Relaxed crystal structures

CsBa2Nb3O10 (P4/mmm), relaxed in PBE:
{"group": "P4/mmm", "cell": {"a": 3.996, "c": 16.036}, "sites": [["Cs", "1a", 0, 0, 0], ["Ba", "2g", 0, 0, 0.3573], ["Nb", "1d", 0.5, 0.5, 0.5], ["Nb", "2h", 0.5, 0.5, 0.2115], ["O", "2e", 0, 0.5, 0.5], ["O", "2h", 0.5, 0.5, 0.1015], ["O", "2h", 0.5, 0.5, 0.3767], ["O", "4i", 0, 0.5, 0.2361]]}

Ba2ScNbO6 (Fm-3m), relaxed in PBE:
{"group": "Fm-3m", "cell": {"a": 8.286}, "sites": [["Ba", "8c", 0.25, 0.25, 0.25], ["Nb", "4a", 0, 0, 0], ["Sc", "4b", 0.5, 0.5, 0.5], ["O", "24e", 0.2428, 0, 0]]}

Tl2O3 (R-3c), no spin, relaxed in PBE:
{"group": "R-3c", "cell": {"a": 5.854, "c": 15.218}, "sites": [["Tl", "12c", 0, 0, 0.3609], ["O", "18e", 0.2931, 0, 0.25]]}

RhNbO4 (I41md), relaxed in PBE:
{"group": "I4_1md", "cell": {"a": 6.769, "c": 5.991}, "sites": [["Nb", "4a", 0, 0, 0], ["Rh", "4a", 0, 0, 0.4811], ["O", "8b", 0, 0.3051, -0.0096], ["O", "8b", 0, 0.2939, 0.4709]]}

Nb2O5 (C2/c), no spin, relaxed in PBE:
{"group": "C2/c", "cell": {"a": 12.88, "b": 4.946, "c": 5.643, "beta": 103.7}, "sites": [["Nb", "8f", 0.1413, 0.243, 0.2545], ["O", "4e", 0, 0.1135, 0.25], ["O", "8f", 0.3881, 0.0507, 0.0169], ["O", "8f", 0.295, 0.4329, 0.3715]]}
